Relaxed structures from a DFT study of Nb at the Σ13 (431)[-111] symmetric tilt grain boundary in bcc Mo

They can include metastable forms and reference structures, such as a clean host or a free molecule. Learned potentials proposed many of the starting structures, and made any amorphous part.

A periodic cell (Mo159Nb), relaxed in r2SCAN with the first 24 atoms held:
160
Lattice="10.9146 0 0 -4.5478 9.2756 0 0 0 25.2111" pbc="T T T"
Mo 1.447 1.663 0.618
Mo 4.175 1.663 0.618
Mo 6.904 1.663 0.618
Mo 9.633 1.663 0.618
Mo -2.049 4.208 0.898
Mo 0.68 4.208 0.898
Mo 3.409 4.208 0.898
Mo 6.138 4.208 0.898
Mo -2.865 6.838 1.715
Mo -0.137 6.838 1.715
Mo 2.592 6.838 1.715
Mo 5.321 6.838 1.715
Mo -0.591 2.2 23.496
Mo 2.138 2.2 23.496
Mo 4.866 2.2 23.496
Mo 7.595 2.2 23.496
Mo -4.323 8.845 24.313
Mo -1.594 8.845 24.313
Mo 1.135 8.845 24.313
Mo 3.864 8.845 24.313
Mo -0.827 6.301 24.593
Mo 1.902 6.301 24.593
Mo 4.63 6.301 24.593
Mo 7.359 6.301 24.593
Mo -3.894 9.242 2.327
Mo -1.166 9.242 2.328
Mo 1.564 9.242 2.327
Mo 4.292 9.242 2.328
Mo -0.267 2.516 2.941
Mo 2.461 2.516 2.94
Mo 5.19 2.516 2.94
Mo 7.919 2.515 2.94
Mo -1.125 4.974 3.454
Mo 1.603 4.974 3.453
Mo 4.332 4.974 3.453
Mo 7.061 4.974 3.454
Mo -2.057 7.475 4.157
Mo 0.672 7.475 4.157
Mo 3.401 7.474 4.157
Mo 6.13 7.475 4.157
Mo 1.576 0.704 4.772
Mo 4.307 0.703 4.77
Mo 7.035 0.704 4.77
Mo 9.762 0.702 4.77
Mo 0.653 3.206 5.373
Mo 3.383 3.206 5.372
Mo 6.111 3.206 5.372
Mo 8.84 3.206 5.373
Mo -0.228 5.692 5.966
Mo 2.501 5.692 5.967
Mo 5.229 5.692 5.966
Mo 7.958 5.692 5.965
Mo -3.891 8.203 6.632
Mo -1.161 8.202 6.631
Mo 1.569 8.2 6.632
Mo 4.297 8.205 6.632
Mo -0.223 1.415 7.229
Mo 2.508 1.413 7.222
Mo 5.235 1.412 7.223
Mo 7.963 1.413 7.225
Mo -1.151 3.919 7.827
Mo 1.581 3.916 7.825
Mo 4.312 3.914 7.825
Mo 7.037 3.917 7.828
Mo -2.062 6.42 8.444
Mo 0.665 6.421 8.445
Mo 3.396 6.416 8.448
Mo 6.123 6.419 8.444
Mo -2.992 8.917 9.138
Mo -0.256 8.917 9.135
Mo 2.466 8.918 9.144
Mo 5.193 8.918 9.144
Mo 0.69 2.105 9.643
Mo 3.428 2.103 9.657
Mo 6.157 2.104 9.655
Mo 8.878 2.105 9.658
Mo -0.233 4.654 10.274
Mo 2.517 4.662 10.256
Mo 5.238 4.652 10.278
Mo 7.956 4.66 10.277
Mo -1.249 7.066 10.894
Mo 1.478 7.059 10.896
Mo 4.208 7.059 10.896
Mo 6.933 7.057 10.893
Mo 2.485 0.362 11.658
Mo 5.214 0.406 11.688
Mo 7.932 0.404 11.69
Mo 10.66 0.407 11.686
Mo -1.039 2.955 11.988
Nb 1.712 2.953 12.009
Mo 4.465 2.956 11.996
Mo 7.173 2.956 11.991
Mo -3.276 7.615 13.226
Mo -0.542 7.615 13.229
Mo 2.184 7.62 13.228
Mo 4.911 7.617 13.225
Mo 0.218 5.085 13.501
Mo 2.959 5.081 13.527
Mo 5.684 5.072 13.501
Mo 8.405 5.074 13.499
Mo 6.498 2.441 14.334
Mo 9.215 2.441 14.331
Mo 3.774 2.452 14.338
Mo 1.022 2.443 14.373
Mo 2.068 0.036 14.938
Mo 4.795 0.036 14.943
Mo 7.524 0.034 14.944
Mo 10.25 0.029 14.942
Mo -1.565 6.762 15.552
Mo 1.163 6.765 15.558
Mo 3.894 6.758 15.55
Mo 6.624 6.76 15.551
Mo -0.713 4.309 16.069
Mo 2.021 4.309 16.076
Mo 4.754 4.303 16.073
Mo 7.478 4.304 16.066
Mo 0.225 1.8 16.772
Mo 2.955 1.798 16.777
Mo 5.683 1.797 16.775
Mo 8.411 1.798 16.773
Mo -3.408 8.571 17.384
Mo -0.681 8.571 17.386
Mo 2.049 8.569 17.385
Mo 4.779 8.57 17.386
Mo -2.488 6.067 17.987
Mo 0.239 6.068 17.988
Mo 2.97 6.067 17.987
Mo 5.698 6.066 17.986
Mo -1.607 3.578 18.578
Mo 1.121 3.58 18.58
Mo 3.85 3.579 18.58
Mo 6.58 3.579 18.58
Mo 2.054 1.066 19.248
Mo 4.785 1.065 19.249
Mo 7.513 1.065 19.249
Mo 10.24 1.064 19.253
Mo -1.613 7.854 19.839
Mo 1.116 7.853 19.839
Mo 3.844 7.853 19.839
Mo 6.573 7.853 19.839
Mo -0.692 5.35 20.44
Mo 4.766 5.35 20.44
Mo 7.495 5.349 20.439
Mo 2.037 5.35 20.441
Mo 0.224 2.846 21.055
Mo 2.953 2.846 21.055
Mo 5.681 2.846 21.055
Mo 8.409 2.846 21.056
Mo 1.155 0.34 21.759
Mo 3.883 0.341 21.758
Mo 6.611 0.34 21.759
Mo 9.341 0.341 21.757
Mo -2.538 7.158 22.271
Mo 0.191 7.158 22.27
Mo 2.92 7.158 22.27
Mo 5.648 7.158 22.27
Mo -1.617 4.607 22.884
Mo 1.111 4.607 22.884
Mo 3.84 4.607 22.884
Mo 6.569 4.607 22.884

A slab (Mo159Nb), relaxed in r2SCAN with the first 24 atoms held:
160
Lattice="10.9146 0 0 -4.5478 9.2756 0 0 0 36.94" pbc="T T F"
Mo -0.585 2.224 16.757
Mo 2.144 2.224 16.757
Mo 4.873 2.224 16.757
Mo 7.601 2.224 16.757
Mo -4.319 8.871 17.565
Mo -1.59 8.871 17.565
Mo 1.139 8.871 17.565
Mo 3.868 8.871 17.565
Mo -0.819 6.332 17.856
Mo 1.911 6.332 17.856
Mo 4.639 6.332 17.856
Mo 7.368 6.332 17.856
Mo 1.452 1.682 19.084
Mo 4.18 1.682 19.084
Mo 6.909 1.682 19.084
Mo 9.638 1.682 19.084
Mo -2.052 4.222 19.363
Mo 0.677 4.222 19.363
Mo 3.405 4.222 19.363
Mo 6.134 4.222 19.363
Mo -2.862 6.845 20.187
Mo -0.134 6.845 20.187
Mo 2.595 6.845 20.187
Mo 5.324 6.845 20.187
Mo -3.423 7.445 6.494
Mo -0.695 7.445 6.494
Mo 2.034 7.445 6.494
Mo 4.763 7.445 6.494
Mo 0.178 5.026 7.018
Mo 2.907 5.026 7.018
Mo 5.636 5.026 7.018
Mo 8.364 5.026 7.018
Mo 1.14 2.524 7.618
Mo 3.869 2.524 7.618
Mo 6.597 2.524 7.618
Mo 9.326 2.524 7.618
Mo 2.032 0.049 8.109
Mo 4.761 0.049 8.109
Mo 7.489 0.049 8.109
Mo 10.218 0.049 8.109
Mo -1.569 6.811 8.769
Mo 1.16 6.811 8.769
Mo 3.889 6.811 8.769
Mo 6.617 6.811 8.769
Mo -0.681 4.309 9.372
Mo 2.048 4.309 9.372
Mo 4.776 4.309 9.372
Mo 7.505 4.309 9.372
Mo 0.262 1.81 9.998
Mo 2.991 1.81 9.998
Mo 5.72 1.81 9.998
Mo 8.448 1.81 9.998
Mo -3.396 8.607 10.602
Mo -0.667 8.607 10.602
Mo 2.061 8.607 10.602
Mo 4.79 8.607 10.602
Mo -2.493 6.095 11.256
Mo 0.235 6.095 11.256
Mo 2.964 6.095 11.256
Mo 5.693 6.095 11.256
Mo -1.598 3.585 11.849
Mo 1.13 3.585 11.849
Mo 3.859 3.585 11.849
Mo 6.587 3.585 11.849
Mo 2.062 1.082 12.498
Mo 4.791 1.081 12.498
Mo 7.519 1.081 12.498
Mo 10.248 1.081 12.498
Mo -1.614 7.885 13.09
Mo 1.114 7.885 13.09
Mo 3.843 7.885 13.09
Mo 6.572 7.885 13.09
Mo -0.675 5.378 13.701
Mo 2.054 5.378 13.701
Mo 4.782 5.378 13.701
Mo 7.511 5.378 13.7
Mo 0.236 2.873 14.312
Mo 2.965 2.873 14.312
Mo 5.694 2.873 14.312
Mo 8.422 2.873 14.312
Mo 1.163 0.368 15.008
Mo 3.892 0.368 15.008
Mo 6.621 0.368 15.008
Mo 9.349 0.368 15.007
Mo -2.53 7.182 15.521
Mo 0.199 7.182 15.521
Mo 2.928 7.182 15.521
Mo 5.656 7.182 15.521
Mo -1.609 4.631 16.149
Mo 1.12 4.631 16.149
Mo 3.848 4.631 16.149
Mo 6.577 4.631 16.148
Mo -3.889 9.255 20.792
Mo -1.161 9.254 20.793
Mo 1.568 9.255 20.791
Mo 4.296 9.255 20.791
Mo -0.262 2.53 21.416
Mo 2.467 2.531 21.416
Mo 5.196 2.532 21.416
Mo 7.924 2.531 21.416
Mo -1.114 4.99 21.93
Mo 1.614 4.991 21.931
Mo 4.342 4.99 21.929
Mo 7.072 4.991 21.93
Mo -2.043 7.497 22.632
Mo 0.687 7.495 22.63
Mo 3.415 7.497 22.629
Mo 6.143 7.495 22.627
Mo 1.593 0.725 23.241
Mo 4.321 0.726 23.238
Mo 7.051 0.726 23.238
Mo 9.781 0.726 23.24
Mo 0.655 3.231 23.849
Mo 3.384 3.231 23.85
Mo 6.11 3.232 23.849
Mo 8.841 3.232 23.848
Mo -0.216 5.704 24.44
Mo 2.514 5.702 24.441
Mo 5.243 5.708 24.44
Mo 7.97 5.704 24.44
Mo -3.875 8.213 25.097
Mo -1.147 8.209 25.091
Mo 1.578 8.21 25.091
Mo 4.31 8.209 25.089
Mo -0.224 1.443 25.684
Mo 2.505 1.442 25.683
Mo 5.234 1.441 25.682
Mo 7.963 1.443 25.68
Mo 4.328 3.949 26.339
Mo -1.124 3.953 26.336
Mo 1.6 3.955 26.335
Mo 7.057 3.953 26.332
Mo -2.018 6.433 26.939
Mo 0.714 6.436 26.938
Mo 3.439 6.433 26.938
Mo 6.165 6.428 26.937
Mo -2.96 8.926 27.567
Mo -0.241 8.937 27.578
Mo 2.499 8.933 27.56
Mo 5.225 8.933 27.567
Mo 0.717 2.149 28.182
Mo 3.43 2.158 28.17
Mo 6.162 2.161 28.168
Mo 8.889 2.165 28.165
Mo -0.25 4.678 28.82
Mo 2.482 4.674 28.825
Mo 5.21 4.678 28.822
Mo 7.937 4.672 28.824
Mo -1.141 7.126 29.319
Mo 4.312 7.145 29.318
Mo 7.042 7.14 29.323
Mo 1.595 7.154 29.323
Mo 5.213 0.379 29.922
Mo 7.91 0.381 29.921
Mo 10.611 0.369 29.919
Nb 2.456 0.339 30.053
Mo -1.156 2.808 30.441
Mo 1.573 2.843 30.445
Mo 4.308 2.804 30.44
Mo 7.044 2.804 30.445

A slab (Mo159Nb), relaxed in r2SCAN with the first 24 atoms held:
160
Lattice="10.9146 0 0 -4.5478 9.2756 0 0 0 36.94" pbc="T T F"
Mo -0.585 2.224 16.757
Mo 2.144 2.224 16.757
Mo 4.873 2.224 16.757
Mo 7.601 2.224 16.757
Mo -4.319 8.871 17.565
Mo -1.59 8.871 17.565
Mo 1.139 8.871 17.565
Mo 3.868 8.871 17.565
Mo -0.819 6.332 17.856
Mo 1.911 6.332 17.856
Mo 4.639 6.332 17.856
Mo 7.368 6.332 17.856
Mo 1.452 1.682 19.084
Mo 4.18 1.682 19.084
Mo 6.909 1.682 19.084
Mo 9.638 1.682 19.084
Mo -2.052 4.222 19.363
Mo 0.677 4.222 19.363
Mo 3.405 4.222 19.363
Mo 6.134 4.222 19.363
Mo -2.862 6.845 20.187
Mo -0.134 6.845 20.187
Mo 2.595 6.845 20.187
Mo 5.324 6.845 20.187
Mo -3.422 7.448 6.495
Mo -0.693 7.447 6.495
Mo 2.035 7.447 6.495
Mo 4.764 7.448 6.495
Mo 0.179 5.028 7.018
Mo 2.908 5.028 7.018
Mo 5.637 5.028 7.018
Mo 8.365 5.028 7.018
Mo 1.141 2.526 7.618
Mo 3.87 2.526 7.618
Mo 6.598 2.526 7.618
Mo 9.327 2.526 7.618
Mo 2.033 0.051 8.11
Mo 4.762 0.051 8.11
Mo 7.49 0.051 8.11
Mo 10.219 0.051 8.11
Mo -1.567 6.813 8.77
Mo 1.161 6.813 8.77
Mo 3.89 6.813 8.77
Mo 6.619 6.813 8.77
Mo -0.68 4.311 9.372
Mo 2.049 4.311 9.372
Mo 4.777 4.311 9.372
Mo 7.506 4.311 9.372
Mo 0.263 1.812 9.998
Mo 2.992 1.811 9.998
Mo 5.72 1.812 9.998
Mo 8.449 1.811 9.998
Mo -3.395 8.609 10.602
Mo -0.666 8.609 10.602
Mo 2.062 8.609 10.602
Mo 4.791 8.609 10.602
Mo -2.492 6.097 11.256
Mo 0.236 6.097 11.256
Mo 2.965 6.097 11.256
Mo 5.694 6.097 11.256
Mo -1.598 3.587 11.849
Mo 1.131 3.587 11.849
Mo 3.859 3.587 11.849
Mo 6.588 3.587 11.849
Mo 2.063 1.083 12.498
Mo 4.792 1.083 12.498
Mo 7.52 1.083 12.498
Mo 10.249 1.083 12.498
Mo -1.614 7.886 13.09
Mo 1.115 7.886 13.09
Mo 3.844 7.886 13.09
Mo 6.572 7.886 13.09
Mo -0.674 5.379 13.701
Mo 2.054 5.379 13.701
Mo 4.783 5.379 13.701
Mo 7.511 5.379 13.701
Mo 0.237 2.873 14.312
Mo 2.965 2.874 14.312
Mo 5.694 2.873 14.312
Mo 8.422 2.873 14.312
Mo 1.164 0.369 15.008
Mo 3.892 0.369 15.008
Mo 6.621 0.369 15.008
Mo 9.35 0.369 15.008
Mo -2.529 7.182 15.521
Mo 0.199 7.182 15.521
Mo 2.928 7.182 15.521
Mo 5.657 7.182 15.521
Mo -1.609 4.631 16.148
Mo 1.12 4.632 16.149
Mo 3.849 4.631 16.149
Mo 6.577 4.632 16.149
Mo -3.888 9.254 20.791
Mo -1.162 9.256 20.794
Mo 1.567 9.255 20.792
Mo 4.297 9.255 20.794
Mo -0.262 2.532 21.416
Mo 2.466 2.532 21.416
Mo 5.195 2.532 21.415
Mo 7.924 2.532 21.415
Mo -1.115 4.991 21.93
Mo 1.613 4.991 21.93
Mo 4.342 4.992 21.931
Mo 7.071 4.991 21.931
Mo -2.043 7.497 22.629
Mo 0.686 7.497 22.63
Mo 3.414 7.496 22.627
Mo 6.144 7.497 22.629
Mo 1.591 0.729 23.242
Mo 4.321 0.727 23.239
Mo 7.05 0.728 23.238
Mo 9.777 0.726 23.236
Mo 3.383 3.233 23.849
Mo 6.111 3.233 23.848
Mo 0.654 3.233 23.851
Mo 8.842 3.233 23.85
Mo -0.217 5.705 24.44
Mo 2.512 5.706 24.443
Mo 5.239 5.706 24.441
Mo 7.969 5.706 24.44
Mo -3.878 8.212 25.09
Mo -1.15 8.211 25.09
Mo 1.58 8.21 25.09
Mo 4.311 8.213 25.091
Mo -0.22 1.447 25.692
Mo 2.505 1.445 25.684
Mo 5.23 1.445 25.683
Mo 7.963 1.444 25.681
Mo -1.129 3.957 26.335
Mo 1.6 3.956 26.334
Mo 4.33 3.954 26.334
Mo 7.058 3.957 26.335
Mo -2.018 6.436 26.941
Mo 0.708 6.438 26.939
Mo 3.44 6.432 26.942
Mo 6.167 6.436 26.939
Mo -2.959 8.934 27.57
Mo -0.23 8.934 27.564
Mo 2.497 8.932 27.565
Mo 5.224 8.932 27.567
Mo 0.696 2.159 28.166
Mo 3.414 2.162 28.185
Mo 6.157 2.16 28.164
Mo 8.883 2.158 28.166
Mo -0.239 4.669 28.827
Mo 2.486 4.684 28.812
Mo 5.215 4.677 28.825
Mo 7.937 4.685 28.823
Mo 7.04 7.146 29.32
Mo -1.138 7.156 29.322
Mo 1.584 7.153 29.323
Mo 4.32 7.153 29.323
Mo 2.453 0.356 29.926
Mo 5.187 0.367 29.922
Mo 7.897 0.372 29.92
Mo 10.65 0.383 29.923
Mo -1.184 2.8 30.439
Mo 4.322 2.794 30.437
Mo 7.035 2.795 30.436
Nb 1.557 2.83 30.567

A slab (Mo159Nb), relaxed in r2SCAN with the first 24 atoms held:
160
Lattice="10.9146 0 0 -4.5478 9.2756 0 0 0 36.94" pbc="T T F"
Mo -0.585 2.224 16.757
Mo 2.144 2.224 16.757
Mo 4.873 2.224 16.757
Mo 7.601 2.224 16.757
Mo -4.319 8.871 17.565
Mo -1.59 8.871 17.565
Mo 1.139 8.871 17.565
Mo 3.868 8.871 17.565
Mo -0.819 6.332 17.856
Mo 1.911 6.332 17.856
Mo 4.639 6.332 17.856
Mo 7.368 6.332 17.856
Mo 1.452 1.682 19.084
Mo 4.18 1.682 19.084
Mo 6.909 1.682 19.084
Mo 9.638 1.682 19.084
Mo -2.052 4.222 19.363
Mo 0.677 4.222 19.363
Mo 3.405 4.222 19.363
Mo 6.134 4.222 19.363
Mo -2.862 6.845 20.187
Mo -0.134 6.845 20.187
Mo 2.595 6.845 20.187
Mo 5.324 6.845 20.187
Mo -3.422 7.447 6.495
Mo -0.694 7.447 6.495
Mo 2.035 7.447 6.495
Mo 4.763 7.447 6.495
Mo 0.179 5.027 7.017
Mo 2.908 5.027 7.017
Mo 5.637 5.027 7.017
Mo 8.365 5.027 7.017
Mo 1.141 2.525 7.618
Mo 3.869 2.525 7.618
Mo 6.598 2.525 7.618
Mo 9.327 2.525 7.618
Mo 2.033 0.051 8.109
Mo 4.761 0.051 8.11
Mo 7.49 0.051 8.11
Mo 10.219 0.051 8.11
Mo -1.568 6.812 8.769
Mo 1.161 6.812 8.769
Mo 3.889 6.812 8.769
Mo 6.618 6.812 8.769
Mo -0.68 4.31 9.372
Mo 2.048 4.31 9.372
Mo 4.777 4.31 9.372
Mo 7.506 4.31 9.372
Mo 0.263 1.811 9.998
Mo 2.992 1.811 9.998
Mo 5.72 1.811 9.998
Mo 8.449 1.811 9.998
Mo -3.395 8.608 10.602
Mo -0.667 8.608 10.602
Mo 2.062 8.608 10.602
Mo 4.791 8.608 10.602
Mo -2.493 6.096 11.256
Mo 0.236 6.096 11.256
Mo 2.965 6.096 11.256
Mo 5.693 6.096 11.256
Mo -1.598 3.586 11.849
Mo 1.131 3.586 11.849
Mo 3.859 3.586 11.849
Mo 6.588 3.586 11.849
Mo 2.062 1.083 12.498
Mo 4.791 1.082 12.498
Mo 7.52 1.082 12.498
Mo 10.248 1.082 12.498
Mo -1.614 7.886 13.09
Mo 1.115 7.885 13.09
Mo 3.843 7.886 13.09
Mo 6.572 7.886 13.09
Mo -0.675 5.379 13.701
Mo 2.054 5.379 13.701
Mo 4.783 5.379 13.701
Mo 7.511 5.379 13.7
Mo 0.236 2.873 14.312
Mo 2.965 2.873 14.312
Mo 5.694 2.873 14.312
Mo 8.422 2.873 14.312
Mo 1.163 0.369 15.008
Mo 3.892 0.369 15.007
Mo 6.621 0.369 15.008
Mo 9.35 0.369 15.008
Mo -2.529 7.182 15.521
Mo 0.199 7.182 15.521
Mo 2.928 7.182 15.521
Mo 5.657 7.182 15.521
Mo -1.609 4.631 16.148
Mo 1.12 4.631 16.149
Mo 3.848 4.632 16.149
Mo 6.577 4.631 16.148
Mo -3.889 9.255 20.793
Mo -1.16 9.254 20.792
Mo 1.568 9.255 20.792
Mo 4.297 9.255 20.793
Mo -0.261 2.532 21.415
Mo 2.467 2.532 21.416
Mo 5.196 2.531 21.416
Mo 7.923 2.531 21.415
Mo -1.115 4.99 21.928
Mo 1.613 4.992 21.933
Mo 4.343 4.991 21.931
Mo 7.071 4.992 21.93
Mo -2.041 7.497 22.63
Mo 0.686 7.495 22.633
Mo 3.414 7.496 22.63
Mo 6.143 7.495 22.629
Mo 1.593 0.726 23.238
Mo 4.322 0.726 23.239
Mo 7.05 0.726 23.241
Mo 9.776 0.726 23.24
Mo 0.654 3.234 23.849
Mo 3.384 3.232 23.847
Mo 6.113 3.231 23.848
Mo 8.842 3.236 23.847
Mo -0.215 5.709 24.445
Mo 2.514 5.705 24.441
Mo 5.237 5.706 24.443
Mo 7.971 5.705 24.439
Mo -3.878 8.211 25.088
Mo -1.149 8.211 25.091
Mo 1.581 8.209 25.092
Mo 4.308 8.209 25.09
Mo -0.226 1.442 25.679
Mo 2.506 1.443 25.684
Mo 5.232 1.444 25.683
Mo 7.959 1.44 25.686
Mo -1.132 3.95 26.334
Mo 1.599 3.953 26.329
Mo 4.332 3.955 26.331
Mo 7.057 3.954 26.333
Mo -2.02 6.433 26.936
Mo 0.71 6.431 26.939
Mo 6.17 6.433 26.933
Mo 3.426 6.44 26.958
Mo -2.961 8.937 27.564
Mo -0.219 8.921 27.577
Mo 2.5 8.942 27.568
Mo 5.228 8.934 27.567
Mo 0.7 2.158 28.166
Mo 3.429 2.159 28.164
Mo 6.157 2.164 28.169
Mo 8.891 2.165 28.167
Mo 2.492 4.649 28.805
Mo -0.253 4.677 28.823
Mo 5.217 4.674 28.826
Mo 7.935 4.671 28.825
Mo -1.164 7.141 29.319
Mo 4.349 7.161 29.324
Mo 7.047 7.151 29.316
Nb 1.589 7.127 29.471
Mo 2.444 0.379 29.925
Mo 5.171 0.401 29.933
Mo 7.912 0.383 29.923
Mo 10.643 0.383 29.925
Mo -1.148 2.801 30.445
Mo 1.573 2.801 30.439
Mo 4.307 2.799 30.447
Mo 7.036 2.803 30.444

A slab (Mo159Nb), relaxed in r2SCAN with the first 24 atoms held:
160
Lattice="10.9146 0 0 -4.5478 9.2756 0 0 0 36.94" pbc="T T F"
Mo -0.585 2.224 16.757
Mo 2.144 2.224 16.757
Mo 4.873 2.224 16.757
Mo 7.601 2.224 16.757
Mo -4.319 8.871 17.565
Mo -1.59 8.871 17.565
Mo 1.139 8.871 17.565
Mo 3.868 8.871 17.565
Mo -0.819 6.332 17.856
Mo 1.911 6.332 17.856
Mo 4.639 6.332 17.856
Mo 7.368 6.332 17.856
Mo 1.452 1.682 19.084
Mo 4.18 1.682 19.084
Mo 6.909 1.682 19.084
Mo 9.638 1.682 19.084
Mo -2.052 4.222 19.363
Mo 0.677 4.222 19.363
Mo 3.405 4.222 19.363
Mo 6.134 4.222 19.363
Mo -2.862 6.845 20.187
Mo -0.134 6.845 20.187
Mo 2.595 6.845 20.187
Mo 5.324 6.845 20.187
Mo -3.426 7.437 6.495
Mo -0.697 7.437 6.495
Mo 2.032 7.437 6.495
Mo 4.76 7.437 6.495
Mo 0.176 5.018 7.018
Mo 2.904 5.017 7.018
Mo 5.633 5.018 7.018
Mo 8.362 5.018 7.018
Mo 1.137 2.516 7.619
Mo 3.866 2.516 7.619
Mo 6.595 2.516 7.619
Mo 9.323 2.516 7.619
Mo 2.03 0.041 8.11
Mo 4.758 0.041 8.11
Mo 7.487 0.041 8.11
Mo 10.216 0.041 8.11
Mo -1.571 6.803 8.77
Mo 1.158 6.803 8.77
Mo 3.886 6.803 8.77
Mo 6.615 6.803 8.77
Mo -0.683 4.301 9.373
Mo 2.045 4.301 9.373
Mo 4.774 4.301 9.373
Mo 7.503 4.301 9.373
Mo 0.26 1.803 9.999
Mo 2.989 1.803 9.999
Mo 5.717 1.803 9.999
Mo 8.446 1.803 9.999
Mo -3.398 8.601 10.602
Mo -0.669 8.601 10.602
Mo 2.059 8.601 10.602
Mo 4.788 8.601 10.602
Mo -2.495 6.089 11.257
Mo 0.233 6.089 11.257
Mo 2.962 6.089 11.257
Mo 5.691 6.089 11.257
Mo -1.6 3.58 11.85
Mo 1.129 3.58 11.85
Mo 3.857 3.58 11.85
Mo 6.586 3.58 11.85
Mo 2.061 1.077 12.499
Mo 4.789 1.077 12.499
Mo 7.518 1.077 12.499
Mo 10.246 1.077 12.499
Mo -1.616 7.88 13.09
Mo 1.113 7.88 13.09
Mo 3.841 7.88 13.09
Mo 6.57 7.88 13.09
Mo -0.676 5.374 13.701
Mo 2.052 5.374 13.701
Mo 4.781 5.374 13.701
Mo 7.51 5.374 13.701
Mo 0.235 2.869 14.312
Mo 2.964 2.869 14.312
Mo 5.692 2.869 14.312
Mo 8.421 2.869 14.312
Mo 1.162 0.366 15.008
Mo 3.891 0.366 15.008
Mo 6.62 0.366 15.008
Mo 9.348 0.366 15.008
Mo -2.53 7.18 15.521
Mo 0.198 7.179 15.521
Mo 2.927 7.179 15.521
Mo 5.655 7.179 15.521
Mo -1.61 4.63 16.149
Mo 1.119 4.63 16.149
Mo 3.848 4.63 16.149
Mo 6.577 4.63 16.149
Mo -3.889 9.254 20.791
Mo -1.161 9.255 20.792
Mo 1.568 9.254 20.792
Mo 4.296 9.254 20.791
Mo -0.263 2.53 21.414
Mo 2.466 2.531 21.417
Mo 5.195 2.531 21.415
Mo 7.924 2.531 21.415
Mo -1.114 4.989 21.931
Mo 1.613 4.989 21.932
Mo 4.342 4.99 21.93
Mo 7.071 4.989 21.931
Mo -2.044 7.495 22.629
Mo 0.685 7.494 22.63
Mo 3.414 7.494 22.631
Mo 6.142 7.494 22.629
Mo 1.591 0.726 23.239
Mo 4.321 0.725 23.238
Mo 7.05 0.724 23.238
Mo 9.78 0.727 23.238
Mo 3.384 3.23 23.848
Mo 6.111 3.23 23.848
Mo 8.842 3.23 23.849
Mo 0.657 3.233 23.856
Mo -0.219 5.704 24.441
Mo 2.512 5.702 24.441
Mo 5.24 5.701 24.442
Mo 7.968 5.702 24.44
Mo -3.88 8.207 25.089
Mo -1.151 8.208 25.087
Mo 1.576 8.207 25.091
Mo 4.306 8.204 25.091
Mo -0.227 1.438 25.686
Mo 2.504 1.441 25.682
Mo 5.232 1.442 25.681
Mo 7.961 1.44 25.68
Mo -1.131 3.95 26.337
Mo 1.593 3.947 26.332
Mo 7.06 3.95 26.334
Mo 4.327 3.952 26.342
Mo -2.018 6.429 26.937
Mo 0.71 6.429 26.942
Mo 3.438 6.432 26.942
Mo 6.171 6.427 26.939
Mo -2.96 8.927 27.563
Mo -0.238 8.934 27.561
Mo 2.496 8.935 27.565
Mo 5.224 8.929 27.565
Mo 0.705 2.148 28.177
Mo 3.43 2.152 28.173
Mo 6.16 2.156 28.169
Mo 8.887 2.154 28.169
Mo -0.261 4.665 28.83
Mo 5.247 4.675 28.836
Mo 7.941 4.666 28.833
Nb 2.496 4.682 28.895
Mo -1.141 7.14 29.323
Mo 7.06 7.147 29.318
Mo 1.575 7.21 29.332
Mo 4.328 7.156 29.32
Mo 2.45 0.356 29.928
Mo 5.177 0.363 29.924
Mo 7.914 0.377 29.926
Mo 10.622 0.36 29.923
Mo -1.157 2.78 30.449
Mo 1.574 2.698 30.494
Mo 4.306 2.766 30.457
Mo 7.039 2.777 30.452
